Relaxed structures from a DFT study of acetylacetone (enol) adsorbed on Ge(100)-(2×1), with one Cl on each dimer atom

They can include metastable forms and reference structures, such as a clean host or a free molecule. Learned potentials proposed many of the starting structures, and made any amorphous part.

A slab (C5Cl8Ge56H24O2), relaxed in r2SCAN+rVV10 with the first 32 atoms held:
95
Lattice="11.3135 0 0 0 11.3135 0 0 0 32" pbc="T T F"
H 3.676 0.848 5.005
H 9.331 0.846 5
H 4.809 1.98 5.005
H 10.467 1.982 5
H 0.846 3.675 5
H 6.505 3.676 5.005
H 1.982 4.811 5
H 7.637 4.809 5.005
H 3.675 6.503 5
H 9.333 6.505 5.005
H 4.811 7.639 5
H 10.465 7.637 5.005
H 0.848 9.333 5.005
H 6.503 9.331 5
H 1.98 10.465 5.005
H 7.639 10.467 5
Ge 2.828 0 5.937
Ge 8.485 0 5.937
Ge 0 2.828 5.937
Ge 5.657 2.828 5.937
Ge 2.828 5.657 5.937
Ge 8.485 5.657 5.937
Ge 0 8.485 5.937
Ge 5.657 8.485 5.937
Ge 1.414 1.414 7.351
Ge 7.071 1.414 7.351
Ge 4.243 4.243 7.351
Ge 9.899 4.243 7.351
Ge 1.414 7.071 7.351
Ge 7.071 7.071 7.351
Ge 4.243 9.899 7.351
Ge 9.899 9.899 7.351
Ge 11.293 0.019 8.756
Ge 2.808 2.848 8.757
Ge 8.504 2.809 8.757
Ge 0.019 5.638 8.759
Ge 5.637 5.676 8.756
Ge 2.847 8.466 8.757
Ge 8.467 8.503 8.758
Ge 5.676 11.294 8.759
Ge 4.241 1.416 10.094
Ge 7.071 4.244 10.091
Ge 9.9 7.071 10.097
Ge 1.411 9.899 10.091
Ge 9.901 1.414 10.241
Ge 1.414 4.242 10.244
Ge 4.242 7.069 10.241
Ge 7.072 9.898 10.242
Ge 2.824 0 11.463
Ge 5.656 2.833 11.465
Ge 8.484 5.654 11.469
Ge 0.001 8.486 11.472
Ge 8.489 0 11.694
Ge 11.312 2.828 11.698
Ge 2.828 5.657 11.698
Ge 5.658 8.482 11.693
Ge 1.475 1.35 13.011
Ge 7.01 1.479 12.999
Ge 4.307 4.183 13.013
Ge 9.835 4.304 13.014
Ge 7.135 7.007 13.009
Ge 1.353 7.134 13.013
Ge 9.962 9.837 13.014
Ge 4.175 9.957 12.996
Ge 5.138 0.516 14.239
Ge 3.358 2.298 14.253
Ge 7.958 3.349 14.264
Ge 6.178 5.139 14.271
Ge 10.79 6.181 14.263
Ge 9.005 7.964 14.266
Ge 2.316 9.002 14.268
Ge 0.53 10.783 14.264
Cl 5.637 0.016 16.273
Cl 2.854 2.784 16.291
Cl 8.479 2.803 16.284
Cl 0.004 5.661 16.283
Cl 5.652 5.67 16.287
Cl 2.873 8.518 16.284
Cl 8.46 8.462 16.284
Cl 0.02 11.294 16.298
H 2.962 11.179 18.24
H 8.638 10.899 18.316
H 6.008 8.595 18.983
O 4.514 8.798 19.009
O 6.981 8.931 19.03
C 4.453 10.033 19.215
C 3.119 10.717 19.22
C 6.871 10.222 19.254
C 8.16 10.958 19.299
H 2.325 9.992 19.387
C 5.638 10.814 19.391
H 5.569 0.565 19.564
H 8.017 0.689 19.563
H 3.08 0.199 19.964
H 8.837 10.483 20.011

A slab (C5Cl8Ge56H24O2), relaxed in r2SCAN+rVV10 with the first 32 atoms held:
95
Lattice="11.3135 0 0 0 11.3135 0 0 0 32" pbc="T T F"
H 3.676 0.848 5.005
H 9.331 0.846 5
H 4.809 1.98 5.005
H 10.467 1.982 5
H 0.846 3.675 5
H 6.505 3.676 5.005
H 1.982 4.811 5
H 7.637 4.809 5.005
H 3.675 6.503 5
H 9.333 6.505 5.005
H 4.811 7.639 5
H 10.465 7.637 5.005
H 0.848 9.333 5.005
H 6.503 9.331 5
H 1.98 10.465 5.005
H 7.639 10.467 5
Ge 2.828 0 5.937
Ge 8.485 0 5.937
Ge 0 2.828 5.937
Ge 5.657 2.828 5.937
Ge 2.828 5.657 5.937
Ge 8.485 5.657 5.937
Ge 0 8.485 5.937
Ge 5.657 8.485 5.937
Ge 1.414 1.414 7.351
Ge 7.071 1.414 7.351
Ge 4.243 4.243 7.351
Ge 9.899 4.243 7.351
Ge 1.414 7.071 7.351
Ge 7.071 7.071 7.351
Ge 4.243 9.899 7.351
Ge 9.899 9.899 7.351
Ge 11.293 0.019 8.759
Ge 2.809 2.849 8.757
Ge 8.504 2.809 8.757
Ge 0.019 5.638 8.756
Ge 5.637 5.676 8.759
Ge 2.845 8.467 8.758
Ge 8.465 8.505 8.758
Ge 5.676 11.294 8.755
Ge 4.241 1.412 10.09
Ge 7.071 4.241 10.093
Ge 9.901 7.072 10.092
Ge 1.412 9.899 10.098
Ge 9.898 1.414 10.244
Ge 1.411 4.243 10.24
Ge 4.24 7.072 10.242
Ge 7.069 9.901 10.241
Ge 2.828 0.003 11.468
Ge 5.656 2.823 11.464
Ge 8.487 5.657 11.463
Ge 11.31 8.484 11.473
Ge 8.482 0 11.698
Ge 0 2.829 11.697
Ge 2.822 5.658 11.694
Ge 5.653 8.49 11.694
Ge 1.476 1.353 13.011
Ge 7.004 1.474 13.012
Ge 4.301 4.177 12.996
Ge 9.835 4.306 13.01
Ge 7.133 7.012 12.997
Ge 1.351 7.135 13.016
Ge 9.958 9.837 13.014
Ge 4.174 9.963 13.01
Ge 6.172 5.139 14.238
Ge 5.132 0.518 14.27
Ge 3.352 2.309 14.262
Ge 7.953 3.358 14.254
Ge 10.783 6.184 14.262
Ge 8.996 7.964 14.266
Ge 2.305 9.008 14.271
Ge 0.521 10.79 14.261
Cl 11.303 0.002 16.279
Cl 2.829 2.854 16.282
Cl 8.458 2.869 16.291
Cl 5.656 5.639 16.269
Cl 11.291 5.675 16.297
Cl 8.445 8.444 16.289
Cl 2.837 8.527 16.293
Cl 5.655 11.306 16.288
H 2.616 5.706 18.093
H 8.294 6.132 18.427
O 4.074 8.078 19.027
C 2.723 6.119 19.102
O 6.542 8.004 19.113
H 5.563 8.318 19.051
C 4.039 6.833 19.183
C 6.458 6.706 19.299
H 1.906 6.817 19.272
C 7.761 6 19.373
C 5.235 6.079 19.376
H 5.189 5.008 19.513
H 7.631 4.938 19.566
H 2.672 5.285 19.802
H 8.381 6.446 20.154

A slab (C5Cl8Ge56H24O2), relaxed in r2SCAN+rVV10 with the first 32 atoms held:
95
Lattice="11.3135 0 0 0 11.3135 0 0 0 32" pbc="T T F"
H 3.676 0.848 5.005
H 9.331 0.846 5
H 4.809 1.98 5.005
H 10.467 1.982 5
H 0.846 3.675 5
H 6.505 3.676 5.005
H 1.982 4.811 5
H 7.637 4.809 5.005
H 3.675 6.503 5
H 9.333 6.505 5.005
H 4.811 7.639 5
H 10.465 7.637 5.005
H 0.848 9.333 5.005
H 6.503 9.331 5
H 1.98 10.465 5.005
H 7.639 10.467 5
Ge 2.828 0 5.937
Ge 8.485 0 5.937
Ge 0 2.828 5.937
Ge 5.657 2.828 5.937
Ge 2.828 5.657 5.937
Ge 8.485 5.657 5.937
Ge 0 8.485 5.937
Ge 5.657 8.485 5.937
Ge 1.414 1.414 7.351
Ge 7.071 1.414 7.351
Ge 4.243 4.243 7.351
Ge 9.899 4.243 7.351
Ge 1.414 7.071 7.351
Ge 7.071 7.071 7.351
Ge 4.243 9.899 7.351
Ge 9.899 9.899 7.351
Ge 11.294 0.019 8.757
Ge 2.81 2.847 8.757
Ge 8.505 2.809 8.757
Ge 0.019 5.638 8.757
Ge 5.638 5.676 8.758
Ge 2.848 8.466 8.757
Ge 8.466 8.504 8.758
Ge 5.676 11.294 8.758
Ge 4.243 1.414 10.093
Ge 7.072 4.243 10.093
Ge 9.9 7.071 10.093
Ge 1.415 9.9 10.093
Ge 9.897 1.412 10.242
Ge 1.414 4.242 10.24
Ge 4.245 7.073 10.242
Ge 7.072 9.899 10.243
Ge 2.83 -0.001 11.468
Ge 5.659 2.828 11.466
Ge 8.485 5.658 11.466
Ge 0 8.487 11.466
Ge -0.001 2.826 11.693
Ge 2.83 5.657 11.691
Ge 5.659 8.487 11.699
Ge 8.484 11.312 11.7
Ge 1.474 1.349 13.006
Ge 7.006 1.477 13.012
Ge 4.308 4.184 13.002
Ge 9.835 4.301 13.004
Ge 7.135 7.007 13.011
Ge 1.355 7.134 13.001
Ge 9.963 9.834 13.013
Ge 4.18 9.964 13.013
Ge 10.799 6.172 14.249
Ge 5.128 0.53 14.267
Ge 3.344 2.315 14.251
Ge 7.958 3.355 14.26
Ge 6.175 5.138 14.266
Ge 9.013 7.955 14.266
Ge 2.31 9.001 14.263
Ge 0.528 10.786 14.262
Cl 5.635 0.028 16.297
Cl 8.474 2.839 16.285
Cl 2.811 2.876 16.261
Cl 0.041 5.631 16.259
Cl 5.677 5.647 16.29
Cl 2.829 8.484 16.284
Cl 8.508 8.464 16.295
Cl 0.014 11.303 16.288
H 5.169 3.378 18.459
H 0.691 7.773 18.488
H 3.671 2.866 19.274
C 4.504 3.565 19.304
H 1.924 4.556 19.274
C 4.062 4.998 19.274
C 2.676 5.331 19.27
O 4.945 5.894 19.27
H 0.187 6.296 19.342
C 2.298 6.656 19.299
C 0.89 7.125 19.345
H 4.105 7.104 19.285
O 3.197 7.611 19.304
H 5.085 3.399 20.213
H 0.74 7.728 20.244

A slab (C5Cl8Ge56H24O2), relaxed in r2SCAN+rVV10 with the first 32 atoms held:
95
Lattice="11.3135 0 0 0 11.3135 0 0 0 32" pbc="T T F"
H 3.676 0.848 5.005
H 9.331 0.846 5
H 4.809 1.98 5.005
H 10.467 1.982 5
H 0.846 3.675 5
H 6.505 3.676 5.005
H 1.982 4.811 5
H 7.637 4.809 5.005
H 3.675 6.503 5
H 9.333 6.505 5.005
H 4.811 7.639 5
H 10.465 7.637 5.005
H 0.848 9.333 5.005
H 6.503 9.331 5
H 1.98 10.465 5.005
H 7.639 10.467 5
Ge 2.828 0 5.937
Ge 8.485 0 5.937
Ge 0 2.828 5.937
Ge 5.657 2.828 5.937
Ge 2.828 5.657 5.937
Ge 8.485 5.657 5.937
Ge 0 8.485 5.937
Ge 5.657 8.485 5.937
Ge 1.414 1.414 7.351
Ge 7.071 1.414 7.351
Ge 4.243 4.243 7.351
Ge 9.899 4.243 7.351
Ge 1.414 7.071 7.351
Ge 7.071 7.071 7.351
Ge 4.243 9.899 7.351
Ge 9.899 9.899 7.351
Ge 11.294 0.019 8.758
Ge 2.809 2.848 8.758
Ge 8.504 2.809 8.757
Ge 0.019 5.637 8.757
Ge 5.637 5.676 8.758
Ge 2.847 8.466 8.757
Ge 8.466 8.504 8.758
Ge 5.676 11.294 8.757
Ge 4.241 1.412 10.092
Ge 7.07 4.241 10.093
Ge 9.9 7.07 10.094
Ge 1.414 9.899 10.094
Ge 9.899 1.416 10.243
Ge 1.413 4.242 10.243
Ge 4.24 7.071 10.242
Ge 7.071 9.9 10.242
Ge 2.827 -0.001 11.469
Ge 5.656 2.825 11.465
Ge 8.486 5.654 11.466
Ge 0.001 8.484 11.469
Ge 8.485 0.002 11.696
Ge -0.001 2.828 11.699
Ge 2.826 5.656 11.696
Ge 5.655 8.487 11.694
Ge 1.478 1.351 13.012
Ge 7.008 1.479 13.011
Ge 4.306 4.179 13.002
Ge 9.835 4.304 13.014
Ge 7.13 7.007 13.001
Ge 1.352 7.134 13.014
Ge 9.964 9.84 13.006
Ge 4.179 9.963 13.011
Ge 9 7.967 14.25
Ge 5.133 0.525 14.263
Ge 3.35 2.311 14.263
Ge 7.953 3.358 14.262
Ge 6.171 5.14 14.257
Ge 10.784 6.185 14.262
Ge 2.31 9.005 14.269
Ge 0.524 10.79 14.265
Cl 5.649 0.002 16.286
Cl 2.828 2.835 16.281
Cl 8.443 2.843 16.294
Cl 5.633 5.645 16.27
Cl 11.284 5.679 16.295
Cl 2.841 8.476 16.286
Cl 8.461 8.478 16.271
Cl 11.307 11.31 16.285
H 5.628 8.694 17.89
H 9.575 4.289 18.672
C 5.878 8.58 18.95
O 5.342 6.286 19.237
C 6.255 7.148 19.186
H 6.683 9.272 19.189
C 7.628 6.78 19.298
H 8.402 7.532 19.268
H 6.162 5.028 19.379
C 7.972 5.453 19.416
O 7.053 4.515 19.452
C 9.37 4.961 19.508
H 10.083 5.782 19.492
H 4.982 8.826 19.52
H 9.496 4.382 20.425

The free adsorbate (C5H8O2), relaxed in r2SCAN+rVV10:
15
C5H8O2
C -2.564 0.246 0.026
C -1.219 -0.413 -0.07
O -1.162 -1.641 -0.316
C -0.035 0.367 0.092
C 1.196 -0.234 -0.03
C 2.491 0.478 0.116
O 1.299 -1.517 -0.29
H -3.288 -0.455 0.437
H -2.896 0.509 -0.982
H -2.535 1.158 0.62
H -0.098 1.423 0.309
H 3.069 0.377 -0.805
H 2.346 1.532 0.339
H 3.076 0.013 0.912
H 0.321 -1.842 -0.358
